Relaxed structures from a DFT study of these cases:
- Sn in place of one Nb atom 0.7 Å below the Si-terminated NbSi2(10-12) surface
- Sn in place of one Nb atom 1.2 Å below the Si-terminated NbSi2(10-12) surface
- Sn in place of one Nb atom 3.3 Å below the Si-terminated NbSi2(10-12) surface
- Sn in place of one Nb atom 4.1 Å below the Si-terminated NbSi2(10-12) surface

They can include metastable forms, forms that only their symmetry keeps from distorting, and reference structures, such as a clean host or a free molecule. Many lattices were held, and may come from another functional. Learned potentials proposed many of the starting structures, and made any amorphous part.

A slab (23 Nb, 52 Si and 1 Sn atoms), relaxed in rev-vdW-DF2 with the first 24 atoms held:
76
Lattice="9.6135 0 0 0 10.6258 0 0 0 23.9" pbc="T T F"
Si 1.15 6.619 5.537
Si 5.957 6.619 5.537
Si 3.553 10.208 5.5
Si 8.36 10.208 5.5
Si 2.403 2.51 5.987
Si 7.21 2.51 5.987
Si 3.657 5.579 6.362
Si 8.464 5.579 6.362
Nb 1.202 9.098 6.381
Nb 6.008 9.098 6.381
Nb 0 1.47 6.812
Nb 4.807 1.47 6.812
Nb 1.202 4.468 7.243
Nb 6.008 4.468 7.243
Si 3.657 7.987 7.262
Si 8.464 7.987 7.262
Si 2.403 0.43 7.637
Si 7.21 0.43 7.637
Si 3.553 3.358 8.124
Si 8.36 3.358 8.124
Si 1.15 6.947 8.087
Si 5.957 6.947 8.087
Si 0 9.874 8.573
Si 4.807 9.874 8.573
Si 1.255 2.304 8.92
Si 6.059 2.305 8.921
Nb 3.6 5.839 8.992
Nb 8.402 5.842 8.972
Nb 2.393 8.832 9.415
Nb 7.205 8.817 9.416
Nb 3.598 1.19 9.827
Nb 8.41 1.199 9.836
Si 1.255 4.712 9.828
Si 6.058 4.725 9.816
Si 0.002 7.808 10.249
Si 4.81 7.816 10.262
Si 8.36 3.697 10.649
Si 1.133 0.085 10.706
Si 5.952 0.076 10.705
Si 3.548 3.695 10.666
Si 2.35 6.639 11.143
Si 7.181 6.654 11.156
Nb 1.222 2.584 11.531
Nb 6.011 2.586 11.533
Si 3.629 9.678 11.578
Si 8.449 9.683 11.556
Nb 4.806 5.595 11.933
Nb 9.61 5.585 11.964
Si 3.677 1.482 12.422
Si 8.463 1.475 12.441
Nb 1.174 8.555 12.519
Nb 5.955 8.585 12.554
Si 7.21 4.526 12.763
Si 2.49 4.512 12.913
Si 1.146 0.457 13.247
Si 5.935 0.52 13.203
Si 3.447 7.42 13.305
Si 8.29 7.452 13.331
Si 9.573 3.415 13.6
Si 4.73 3.493 13.695
Nb 3.568 9.979 14.131
Nb 8.38 9.958 14.106
Si 1.184 6.339 14.196
Si 6.127 6.367 14.163
Nb 2.398 2.306 14.49
Nb 7.193 2.371 14.53
Nb 8.405 5.275 14.939
Si 4.809 1.439 15.345
Si 4.726 7.893 15.33
Si 1.214 9.404 15.253
Si 6.049 9.865 15.287
Si 0.052 1.157 15.354
Si 9.142 7.746 15.613
Si 5.91 4.332 15.671
Si 0.449 3.473 15.933
Sn 3.041 4.907 16.009

A slab (23 Nb, 52 Si and 1 Sn atoms), relaxed in rev-vdW-DF2 with the first 24 atoms held:
76
Lattice="9.6135 0 0 0 10.6258 0 0 0 23.9" pbc="T T F"
Si 1.15 6.619 5.537
Si 5.957 6.619 5.537
Si 3.553 10.208 5.5
Si 8.36 10.208 5.5
Si 2.403 2.51 5.987
Si 7.21 2.51 5.987
Si 3.657 5.579 6.362
Si 8.464 5.579 6.362
Nb 1.202 9.098 6.381
Nb 6.008 9.098 6.381
Nb 0 1.47 6.812
Nb 4.807 1.47 6.812
Nb 1.202 4.468 7.243
Nb 6.008 4.468 7.243
Si 3.657 7.987 7.262
Si 8.464 7.987 7.262
Si 2.403 0.43 7.637
Si 7.21 0.43 7.637
Si 3.553 3.358 8.124
Si 8.36 3.358 8.124
Si 1.15 6.947 8.087
Si 5.957 6.947 8.087
Si 0 9.874 8.573
Si 4.807 9.874 8.573
Si 1.257 2.304 8.918
Si 6.06 2.308 8.927
Nb 3.597 5.838 8.971
Nb 8.399 5.836 8.982
Nb 2.398 8.816 9.418
Nb 7.202 8.828 9.422
Nb 3.603 1.192 9.827
Nb 8.408 1.199 9.833
Si 1.244 4.725 9.822
Si 6.052 4.724 9.825
Si 4.8 7.797 10.239
Si 9.604 7.807 10.227
Si 1.141 0.091 10.7
Si 5.93 0.091 10.697
Si 3.54 3.68 10.697
Si 8.36 3.69 10.679
Si 2.39 6.614 11.162
Si 7.182 6.63 11.156
Nb 1.188 2.579 11.507
Nb 5.987 2.58 11.558
Si 3.663 9.704 11.581
Si 8.47 9.696 11.584
Nb 4.81 5.586 11.973
Nb 9.612 5.61 11.958
Si 8.462 1.492 12.416
Nb 1.194 8.586 12.414
Nb 5.999 8.582 12.447
Si 3.518 1.504 12.483
Si 7.215 4.541 12.79
Si 2.379 4.571 12.789
Si 5.94 0.452 13.227
Si 1.254 0.466 13.287
Si 3.541 7.455 13.308
Si 8.344 7.475 13.281
Si 4.855 3.356 13.748
Si 0.078 3.304 13.798
Si 1.21 6.497 14.187
Nb 3.606 9.946 14.193
Nb 8.393 9.961 14.182
Si 6.006 6.421 14.254
Nb 7.264 2.358 14.497
Nb 8.455 5.287 14.93
Nb 3.602 5.233 14.977
Si 1.21 9.002 15.041
Si 6.051 8.944 15.106
Si 0.113 1.301 15.349
Si 5.586 0.713 15.572
Sn 2.805 2.099 15.579
Si 6.036 4.401 15.704
Si 4.08 7.664 15.718
Si 8.766 7.736 15.69
Si 1.179 4.715 15.815

A slab (23 Nb, 52 Si and 1 Sn atoms), relaxed in rev-vdW-DF2 with the first 24 atoms held:
76
Lattice="9.6135 0 0 0 10.6258 0 0 0 23.9" pbc="T T F"
Si 1.15 6.619 5.537
Si 5.957 6.619 5.537
Si 3.553 10.208 5.5
Si 8.36 10.208 5.5
Si 2.403 2.51 5.987
Si 7.21 2.51 5.987
Si 3.657 5.579 6.362
Si 8.464 5.579 6.362
Nb 1.202 9.098 6.381
Nb 6.008 9.098 6.381
Nb 0 1.47 6.812
Nb 4.807 1.47 6.812
Nb 1.202 4.468 7.243
Nb 6.008 4.468 7.243
Si 3.657 7.987 7.262
Si 8.464 7.987 7.262
Si 2.403 0.43 7.637
Si 7.21 0.43 7.637
Si 3.553 3.358 8.124
Si 8.36 3.358 8.124
Si 1.15 6.947 8.087
Si 5.957 6.947 8.087
Si 0 9.874 8.573
Si 4.807 9.874 8.573
Si 1.256 2.311 8.933
Si 6.063 2.318 8.934
Nb 3.596 5.826 8.963
Nb 8.38 5.82 8.964
Nb 2.398 8.82 9.411
Nb 7.211 8.815 9.434
Nb 3.607 1.212 9.835
Si 1.226 4.715 9.832
Si 6.035 4.729 9.83
Nb 8.419 1.205 9.852
Si 0.017 7.745 10.207
Si 4.782 7.802 10.23
Si 1.174 0.148 10.635
Si 5.939 0.119 10.714
Si 3.542 3.704 10.693
Si 8.348 3.716 10.699
Si 2.355 6.63 11.07
Si 7.19 6.626 11.161
Si 3.711 9.745 11.534
Nb 1.189 2.594 11.58
Nb 5.99 2.611 11.562
Si 8.334 9.763 11.564
Nb 4.767 5.625 11.979
Nb 9.593 5.628 12.002
Nb 5.983 8.594 12.427
Si 3.651 1.502 12.46
Si 8.44 1.503 12.466
Si 2.367 4.58 12.826
Si 7.169 4.56 12.825
Sn 1.055 8.495 12.829
Si 5.927 0.438 13.32
Si 1.109 0.574 13.372
Si 3.669 7.468 13.389
Si 8.064 7.397 13.477
Si 4.784 3.346 13.813
Si 9.594 3.394 13.796
Nb 3.518 9.964 14.142
Nb 8.33 9.977 14.158
Si 5.938 6.474 14.348
Nb 7.187 2.336 14.543
Si 1.173 6.259 14.497
Nb 2.401 2.384 14.565
Nb 3.578 5.314 14.963
Nb 8.372 5.296 15
Si 5.968 9.163 15.126
Si 4.839 1.324 15.353
Si 9.607 1.386 15.476
Si 1.123 9.786 15.508
Si 9.188 7.804 15.64
Si 5.943 4.377 15.72
Si 1.098 4.244 15.833
Si 4.1 7.768 15.778

A slab (23 Nb, 52 Si and 1 Sn atoms), relaxed in rev-vdW-DF2 with the first 24 atoms held:
76
Lattice="9.6135 0 0 0 10.6258 0 0 0 23.9" pbc="T T F"
Si 1.15 6.619 5.537
Si 5.957 6.619 5.537
Si 3.553 10.208 5.5
Si 8.36 10.208 5.5
Si 2.403 2.51 5.987
Si 7.21 2.51 5.987
Si 3.657 5.579 6.362
Si 8.464 5.579 6.362
Nb 1.202 9.098 6.381
Nb 6.008 9.098 6.381
Nb 0 1.47 6.812
Nb 4.807 1.47 6.812
Nb 1.202 4.468 7.243
Nb 6.008 4.468 7.243
Si 3.657 7.987 7.262
Si 8.464 7.987 7.262
Si 2.403 0.43 7.637
Si 7.21 0.43 7.637
Si 3.553 3.358 8.124
Si 8.36 3.358 8.124
Si 1.15 6.947 8.087
Si 5.957 6.947 8.087
Si 0 9.874 8.573
Si 4.807 9.874 8.573
Si 6.055 2.304 8.929
Si 1.242 2.289 8.951
Nb 3.579 5.833 8.983
Nb 8.406 5.835 8.967
Nb 2.396 8.829 9.38
Nb 7.215 8.814 9.43
Nb 3.61 1.207 9.821
Nb 8.415 1.19 9.834
Si 1.253 4.706 9.841
Si 6.054 4.724 9.82
Si 4.768 7.8 10.216
Si 0.072 7.775 10.358
Si 1.144 0.046 10.747
Si 5.944 0.099 10.716
Si 3.535 3.695 10.674
Si 8.353 3.69 10.685
Si 7.217 6.63 11.157
Si 2.276 6.758 11.155
Nb 6.001 2.6 11.535
Si 3.643 9.697 11.547
Nb 1.206 2.544 11.586
Si 8.49 9.688 11.575
Nb 4.771 5.607 11.946
Nb 9.588 5.563 11.982
Si 3.642 1.469 12.427
Si 8.445 1.477 12.427
Nb 5.986 8.571 12.37
Si 2.38 4.544 12.782
Si 7.174 4.566 12.794
Si 3.5 7.484 13.238
Si 5.962 0.424 13.276
Si 8.327 7.489 13.325
Si 1.186 0.273 13.366
Si 4.79 3.32 13.782
Si 9.599 3.353 13.804
Nb 3.655 9.948 14.108
Nb 8.261 9.987 14.127
Si 5.975 6.462 14.191
Si 1.19 6.332 14.267
Nb 2.394 2.347 14.514
Nb 7.198 2.365 14.483
Nb 3.599 5.283 14.897
Nb 8.372 5.33 14.949
Si 5.95 8.926 14.998
Si 0.001 1.246 15.33
Si 4.877 1.313 15.305
Sn 1.357 8.775 15.31
Si 1.144 4.377 15.73
Si 5.98 4.411 15.657
Si 3.992 7.702 15.661
Si 8.072 7.931 15.846
Si 9.198 9.875 16.837

A slab (23 Nb, 52 Si and 1 Sn atoms), relaxed in rev-vdW-DF2 with the first 24 atoms held:
76
Lattice="9.6135 0 0 0 10.6258 0 0 0 23.9" pbc="T T F"
Si 1.15 6.619 5.537
Si 5.957 6.619 5.537
Si 3.553 10.208 5.5
Si 8.36 10.208 5.5
Si 2.403 2.51 5.987
Si 7.21 2.51 5.987
Si 3.657 5.579 6.362
Si 8.464 5.579 6.362
Nb 1.202 9.098 6.381
Nb 6.008 9.098 6.381
Nb 0 1.47 6.812
Nb 4.807 1.47 6.812
Nb 1.202 4.468 7.243
Nb 6.008 4.468 7.243
Si 3.657 7.987 7.262
Si 8.464 7.987 7.262
Si 2.403 0.43 7.637
Si 7.21 0.43 7.637
Si 3.553 3.358 8.124
Si 8.36 3.358 8.124
Si 1.15 6.947 8.087
Si 5.957 6.947 8.087
Si 0 9.874 8.573
Si 4.807 9.874 8.573
Si 1.283 2.277 8.829
Si 6.073 2.304 8.933
Nb 3.582 5.831 8.992
Nb 8.385 5.849 8.992
Nb 2.406 8.8 9.398
Nb 7.2 8.827 9.424
Nb 3.605 1.184 9.834
Si 6.031 4.755 9.833
Si 1.21 4.871 9.801
Nb 8.442 1.235 9.886
Si 4.796 7.816 10.22
Si 9.61 7.811 10.227
Si 1.165 0.005 10.654
Si 5.947 0.106 10.739
Si 3.674 3.722 10.653
Si 8.212 3.792 10.677
Si 7.176 6.649 11.174
Si 2.379 6.655 11.169
Sn 1.214 2.576 11.626
Nb 5.979 2.622 11.575
Si 3.63 9.697 11.572
Si 8.448 9.696 11.566
Nb 4.784 5.641 12.007
Nb 9.603 5.651 12.008
Nb 1.167 8.615 12.422
Nb 5.973 8.587 12.415
Si 3.813 1.41 12.519
Si 8.221 1.423 12.46
Si 7.181 4.608 12.862
Si 2.384 4.737 12.931
Si 3.528 7.504 13.312
Si 8.32 7.488 13.313
Si 5.976 0.395 13.432
Si 1.216 0.256 13.638
Si 4.779 3.438 13.816
Si 9.574 3.521 13.99
Nb 8.383 9.962 14.138
Nb 3.596 9.958 14.191
Si 5.967 6.53 14.348
Nb 2.344 2.429 14.415
Si 1.152 6.533 14.354
Nb 7.191 2.428 14.531
Nb 8.367 5.413 15.033
Nb 3.594 5.379 15.052
Si 1.226 8.896 15.124
Si 6.015 8.942 15.052
Si 4.779 1.459 15.338
Si 9.589 1.453 15.293
Si 3.816 7.808 15.725
Si 8.645 7.839 15.732
Si 5.966 4.442 15.753
Si 1.193 4.531 15.833

A slab (23 Nb, 52 Si and 1 Sn atoms), relaxed in rev-vdW-DF2 with the first 24 atoms held:
76
Lattice="9.6135 0 0 0 10.6258 0 0 0 23.9" pbc="T T F"
Si 1.15 6.619 5.537
Si 5.957 6.619 5.537
Si 3.553 10.208 5.5
Si 8.36 10.208 5.5
Si 2.403 2.51 5.987
Si 7.21 2.51 5.987
Si 3.657 5.579 6.362
Si 8.464 5.579 6.362
Nb 1.202 9.098 6.381
Nb 6.008 9.098 6.381
Nb 0 1.47 6.812
Nb 4.807 1.47 6.812
Nb 1.202 4.468 7.243
Nb 6.008 4.468 7.243
Si 3.657 7.987 7.262
Si 8.464 7.987 7.262
Si 2.403 0.43 7.637
Si 7.21 0.43 7.637
Si 3.553 3.358 8.124
Si 8.36 3.358 8.124
Si 1.15 6.947 8.087
Si 5.957 6.947 8.087
Si 0 9.874 8.573
Si 4.807 9.874 8.573
Si 6.057 2.307 8.93
Nb 3.588 5.819 8.985
Nb 8.402 5.835 8.965
Si 1.197 2.264 9.068
Nb 2.391 8.841 9.42
Nb 7.194 8.822 9.407
Nb 3.628 1.179 9.828
Nb 8.388 1.186 9.817
Si 1.262 4.679 9.842
Si 6.034 4.708 9.822
Si 0.016 7.81 10.202
Si 4.786 7.804 10.215
Si 8.318 3.71 10.635
Si 5.941 0.087 10.727
Si 1.19 0.255 10.679
Si 3.484 3.667 10.69
Si 2.381 6.644 11.148
Si 7.179 6.626 11.123
Si 8.482 9.642 11.535
Nb 5.991 2.594 11.56
Si 3.664 9.71 11.568
Nb 9.603 5.673 11.931
Nb 4.799 5.596 11.973
Si 8.195 1.288 12.398
Nb 1.211 8.621 12.428
Nb 6.003 8.556 12.407
Si 3.658 1.5 12.466
Si 2.464 4.558 12.839
Si 7.186 4.556 12.792
Sn 0.236 3.16 13.105
Si 1.28 0.459 13.255
Si 3.555 7.48 13.274
Si 8.35 7.455 13.27
Si 5.968 0.367 13.388
Si 4.813 3.342 13.813
Nb 8.416 9.885 14.119
Si 1.197 6.432 14.192
Nb 3.593 9.926 14.187
Si 6.059 6.481 14.261
Nb 7.233 2.384 14.535
Nb 2.455 2.327 14.662
Nb 8.471 5.246 14.919
Nb 3.682 5.36 14.975
Si 6.07 8.924 15.049
Si 1.246 8.841 15.096
Si 4.876 1.371 15.336
Si 0.483 0.681 15.51
Si 6.008 4.448 15.688
Si 8.812 7.66 15.678
Si 3.923 7.791 15.682
Si 9.528 2.961 15.811
Si 1.444 4.689 15.95
